Relaxed structures: Y4As2S3

In Y4As2S3, a fraction x of the As atoms was replaced by Sb. Every composition used one cell of 9 atoms with 2 of these sites, and the atoms and the lattice relaxed.

Y4As2S3 (P-6m2), relaxed in PBE (GPAW):
{"group": "P-6m2", "cell": {"a": 8.279, "c": 3.872}, "sites": [["As", "1a", 0, 0, 0], ["As", "1e", "2/3", "1/3", 0], ["S", "3k", 0.2013, 0.4027, 0.5], ["Y", "1c", "1/3", "2/3", 0], ["Y", "3k", 0.3221, 0.161, 0.5]]}

Y4SbAsS3 (P-6m2), relaxed in PBE (GPAW):
{"group": "P-6m2", "cell": {"a": 8.315, "c": 3.942}, "sites": [["As", "1e", "2/3", "1/3", 0], ["S", "3k", 0.2011, 0.4022, 0.5], ["Sb", "1a", 0, 0, 0], ["Y", "1c", "1/3", "2/3", 0], ["Y", "3k", 0.3364, 0.1682, 0.5]]}

Y4SbAsS3 (P-6m2), relaxed in r2SCAN (VASP):
{"group": "P-6m2", "cell": {"a": 8.32, "c": 3.947}, "sites": [["As", "1e", "2/3", "1/3", 0], ["S", "3k", 0.2015, 0.4029, 0.5], ["Sb", "1a", 0, 0, 0], ["Y", "1c", "1/3", "2/3", 0], ["Y", "3k", 0.3357, 0.1678, 0.5]]}

Y4SbAsS3 (P-6m2), relaxed in optB88-vdW (CP2K):
{"group": "P-6m2", "cell": {"a": 8.324, "c": 3.949}, "sites": [["As", "1e", "2/3", "1/3", 0], ["S", "3k", 0.2012, 0.4025, 0.5], ["Sb", "1a", 0, 0, 0], ["Y", "1c", "1/3", "2/3", 0], ["Y", "3k", 0.3376, 0.1688, 0.5]]}

Y4Sb2S3 (P-6m2), relaxed in PBE (GPAW):
{"group": "P-6m2", "cell": {"a": 8.426, "c": 4.029}, "sites": [["S", "3k", 0.2024, 0.4049, 0.5], ["Sb", "1a", 0, 0, 0], ["Sb", "1e", "2/3", "1/3", 0], ["Y", "1c", "1/3", "2/3", 0], ["Y", "3k", 0.3213, 0.1606, 0.5]]}

Y4Sb2S3 (P-6m2), relaxed in optB88-vdW (CP2K):
{"group": "P-6m2", "cell": {"a": 8.434, "c": 4.039}, "sites": [["S", "3k", 0.2026, 0.4051, 0.5], ["Sb", "1a", 0, 0, 0], ["Sb", "1e", "2/3", "1/3", 0], ["Y", "1c", "1/3", "2/3", 0], ["Y", "3k", 0.3223, 0.1611, 0.5]]}
